Relaxed structures: P63/mmc Tc(0001) on Pmmn CuTe(001)

12 cells of Tc(0001) on 6 of CuTe(001), with [1-210] along [010]; the film is strained by +1.2% and −2.8% in the plane and +0.7% along its normal. The learned potential PET-MAD placed the film on the substrate, for up to three pairs of terminations. DFT then relaxed up to 6 Å on each side of the interface, with the rest of the substrate held and the rest of the film rigid, and the same atoms of each slab alone.

The interface (Cu24Tc72Te24), relaxed in r2SCAN+rVV10:
120
Lattice="0 7.9688 0 -9.5846 0 0 0 0 38.4" pbc="T T F"
Te -7.989 3.972 7.167
Te -4.795 3.972 7.167
Te -1.6 3.972 7.167
Te -7.989 7.956 7.167
Te -4.795 7.956 7.167
Te -1.6 7.956 7.167
Cu -7.986 1.978 8.83
Cu -4.791 1.978 8.83
Cu -1.596 1.978 8.83
Cu -7.986 5.963 8.83
Cu -4.791 5.963 8.83
Cu -1.596 5.963 8.83
Cu -9.579 3.976 9.348
Cu -6.384 3.976 9.348
Cu -3.189 3.976 9.348
Cu -9.579 7.96 9.348
Cu -6.384 7.96 9.348
Cu -3.189 7.96 9.348
Te -6.393 1.985 11.002
Te -3.198 1.985 11.002
Te -0.003 1.985 11.002
Te -6.393 5.969 11.002
Te -3.198 5.969 11.002
Te -0.003 5.969 11.002
Te -4.804 0.003 13.947
Te -4.802 3.969 13.947
Te -1.584 0.013 14.211
Te -8.012 4.003 14.211
Te -1.583 3.958 14.211
Te -8.012 7.939 14.212
Cu -4.727 1.986 15.536
Cu -4.871 5.97 15.501
Cu -7.912 1.986 15.764
Cu -1.808 1.986 15.828
Cu -7.76 5.971 15.831
Cu -1.75 5.97 15.762
Cu -3.4 0.002 16.224
Cu -6.199 3.989 16.231
Cu -3.401 3.97 16.225
Cu -6.198 7.953 16.232
Cu -0.004 3.985 16.336
Cu -0.007 7.96 16.336
Te -6.154 1.987 17.812
Te -3.48 5.971 17.809
Te -9.316 1.988 18.102
Te -0.281 5.973 18.07
Te -2.991 1.987 18.167
Te -6.621 5.973 18.192
Tc -8.371 5.974 20.442
Tc -8.39 0.681 20.502
Tc -3.572 0.657 20.511
Tc -5.964 1.992 20.497
Tc -1.191 1.993 20.453
Tc -8.391 3.299 20.503
Tc -3.572 3.323 20.51
Tc -5.979 4.649 20.513
Tc -1.178 4.664 20.5
Tc -3.554 5.974 20.511
Tc -5.979 7.304 20.512
Tc -1.178 7.291 20.5
Tc -7.542 1.99 22.547
Tc -2.773 1.99 22.542
Tc -0.365 5.977 22.538
Tc -5.151 0.671 22.599
Tc -0.359 0.671 22.555
Tc -5.151 3.313 22.599
Tc -0.359 3.315 22.556
Tc -7.546 4.654 22.564
Tc -2.754 4.651 22.589
Tc -5.155 5.976 22.553
Tc -7.546 7.296 22.564
Tc -2.754 7.298 22.589
Tc -8.379 0.664 24.84
Tc -3.584 0.667 24.845
Tc -8.379 3.319 24.84
Tc -3.584 3.316 24.846
Tc -5.985 4.648 24.845
Tc -1.185 4.652 24.845
Tc -5.985 7.305 24.845
Tc -1.184 7.302 24.845
Tc -5.987 1.992 24.861
Tc -1.181 1.993 24.859
Tc -8.372 5.976 24.865
Tc -3.589 5.976 24.859
Tc -5.14 0.663 26.983
Tc -0.348 0.663 26.983
Tc -7.536 1.991 26.983
Tc -2.744 1.991 26.983
Tc -5.14 3.319 26.983
Tc -0.348 3.319 26.983
Tc -7.536 4.647 26.983
Tc -2.744 4.647 26.983
Tc -5.14 5.976 26.983
Tc -0.348 5.976 26.983
Tc -7.536 7.304 26.983
Tc -2.744 7.304 26.983
Tc -8.375 0.666 29.198
Tc -3.582 0.666 29.198
Tc -5.979 1.994 29.198
Tc -1.186 1.994 29.198
Tc -8.375 3.322 29.198
Tc -3.582 3.322 29.198
Tc -5.979 4.65 29.198
Tc -1.186 4.65 29.198
Tc -8.375 5.979 29.198
Tc -3.582 5.979 29.198
Tc -5.979 7.307 29.198
Tc -1.186 7.307 29.198
Tc -5.129 0.662 31.318
Tc -0.337 0.662 31.318
Tc -7.525 1.99 31.318
Tc -2.733 1.99 31.318
Tc -5.129 3.318 31.318
Tc -0.337 3.318 31.318
Tc -7.525 4.647 31.318
Tc -2.733 4.647 31.318
Tc -5.129 5.975 31.318
Tc -0.337 5.975 31.318
Tc -7.525 7.303 31.318
Tc -2.733 7.303 31.318

The strained slab of P63/mmc Tc(0001) alone (Tc72), relaxed in r2SCAN+rVV10:
72
Lattice="0 7.9688 0 -9.5846 0 0 0 0 24" pbc="T T F"
Tc -8.398 0.676 6.609
Tc -3.606 0.676 6.609
Tc -6.002 2.004 6.609
Tc -1.21 2.004 6.609
Tc -8.398 3.332 6.609
Tc -3.606 3.332 6.609
Tc -6.002 4.66 6.609
Tc -1.21 4.66 6.609
Tc -8.398 5.988 6.609
Tc -3.606 5.989 6.609
Tc -6.002 7.317 6.609
Tc -1.21 7.317 6.609
Tc -5.203 0.676 8.656
Tc -0.411 0.676 8.656
Tc -7.6 2.004 8.656
Tc -2.807 2.004 8.656
Tc -5.203 3.332 8.656
Tc -0.411 3.332 8.656
Tc -7.6 4.661 8.656
Tc -2.807 4.661 8.656
Tc -5.203 5.989 8.656
Tc -0.411 5.989 8.656
Tc -7.6 7.317 8.656
Tc -2.807 7.317 8.656
Tc -8.379 0.677 10.959
Tc -3.586 0.677 10.959
Tc -5.983 2.005 10.959
Tc -1.19 2.005 10.959
Tc -8.379 3.333 10.959
Tc -3.586 3.333 10.959
Tc -5.983 4.661 10.959
Tc -1.19 4.661 10.959
Tc -8.379 5.989 10.959
Tc -3.586 5.989 10.959
Tc -5.983 7.318 10.959
Tc -1.19 7.318 10.959
Tc -5.157 0.676 13.085
Tc -0.364 0.676 13.085
Tc -7.553 2.004 13.085
Tc -2.761 2.004 13.085
Tc -5.157 3.332 13.085
Tc -0.364 3.332 13.085
Tc -7.553 4.66 13.085
Tc -2.761 4.66 13.085
Tc -5.157 5.989 13.085
Tc -0.364 5.989 13.085
Tc -7.553 7.317 13.085
Tc -2.761 7.317 13.085
Tc -8.391 0.679 15.3
Tc -3.599 0.679 15.3
Tc -5.995 2.007 15.3
Tc -1.203 2.007 15.3
Tc -8.391 3.335 15.3
Tc -3.599 3.335 15.3
Tc -5.995 4.663 15.3
Tc -1.203 4.663 15.3
Tc -8.391 5.991 15.3
Tc -3.599 5.991 15.3
Tc -5.995 7.319 15.3
Tc -1.203 7.319 15.3
Tc -5.146 0.675 17.42
Tc -0.353 0.675 17.42
Tc -7.542 2.003 17.42
Tc -2.75 2.003 17.42
Tc -5.146 3.331 17.42
Tc -0.353 3.331 17.42
Tc -7.542 4.66 17.42
Tc -2.75 4.66 17.42
Tc -5.146 5.988 17.42
Tc -0.353 5.988 17.42
Tc -7.542 7.316 17.42
Tc -2.75 7.316 17.42
